Relaxed structures: I4/mmm Pa(101) on Pnma SrCaSi(001)

4 cells of Pa(101) on 1 of SrCaSi(001), with [10-1] along [010]; the film is strained by +3.1% and −2.6% in the plane and +0.6% along its normal. The learned potential PET-MAD placed the film on the substrate, for up to three pairs of terminations. DFT then relaxed up to 6 Å on each side of the interface, with the rest of the substrate held and the rest of the film rigid, and the same atoms of each slab alone.

The interface (Ca10Pa20Si10Sr10), relaxed in r2SCAN+rVV10:
50
Lattice="4.911 0 0 0 8.0662 0 0 0 48" pbc="T T F"
Sr 3.684 3.732 7.327
Si 1.227 1.974 8.141
Ca 1.221 7.08 8.154
Ca 3.683 1.132 9.604
Si 3.678 6.144 9.758
Sr 1.227 3.935 10.537
Sr 1.23 7.945 11.819
Si 3.683 2.153 12.492
Ca 3.683 5.225 12.784
Ca 1.228 2.841 14.133
Si 1.228 5.913 14.424
Sr 3.683 0.173 15.091
Sr 3.683 4.206 16.378
Si 1.228 1.88 17.045
Ca 1.228 6.874 17.336
Ca 3.683 1.192 18.685
Si 3.683 6.186 18.977
Sr 1.228 3.86 19.644
Sr 1.228 7.893 20.93
Si 3.683 2.153 21.598
Ca 3.683 5.225 21.889
Ca 1.228 2.841 23.238
Si 1.228 5.913 23.529
Sr 3.684 0.176 24.176
Sr 3.684 4.229 25.385
Si 1.234 1.768 25.984
Ca 1.228 7.001 26.694
Ca 3.698 1.155 27.885
Sr 1.235 3.859 28.218
Si 3.673 6.013 28.465
Pa 1.214 6.407 30.56
Pa 3.727 3.901 30.821
Pa 1.232 1.733 30.904
Pa 3.677 7.844 30.951
Pa 1.077 3.948 33.135
Pa 3.504 5.803 33.125
Pa 3.48 1.948 33.192
Pa 1.016 7.965 33.221
Pa 0.581 1.9 35.604
Pa 3.037 3.916 35.604
Pa 0.581 5.933 35.604
Pa 3.037 7.949 35.604
Pa 2.633 1.917 38.116
Pa 0.177 3.934 38.116
Pa 2.633 5.95 38.116
Pa 0.177 7.967 38.116
Pa 0.12 1.928 40.511
Pa 2.576 3.945 40.511
Pa 0.12 5.961 40.511
Pa 2.576 7.978 40.511

The strained slab of I4/mmm Pa(101) alone (Pa20), relaxed in r2SCAN+rVV10:
20
Lattice="4.911 0 0 0 8.0662 0 0 0 23.04" pbc="T T F"
Pa 1.843 1.653 6.768
Pa 4.093 3.652 6.812
Pa 1.844 5.685 6.768
Pa 4.094 7.685 6.812
Pa 1.402 3.652 9.125
Pa 1.403 7.686 9.126
Pa 3.905 1.626 9.166
Pa 3.905 5.66 9.167
Pa 0.923 1.643 11.596
Pa 3.378 3.66 11.596
Pa 0.923 5.676 11.596
Pa 3.378 7.693 11.596
Pa 2.975 1.661 14.108
Pa 0.519 3.677 14.108
Pa 2.975 5.694 14.108
Pa 0.519 7.71 14.108
Pa 0.462 1.672 16.503
Pa 2.917 3.688 16.503
Pa 0.462 5.705 16.503
Pa 2.917 7.721 16.503
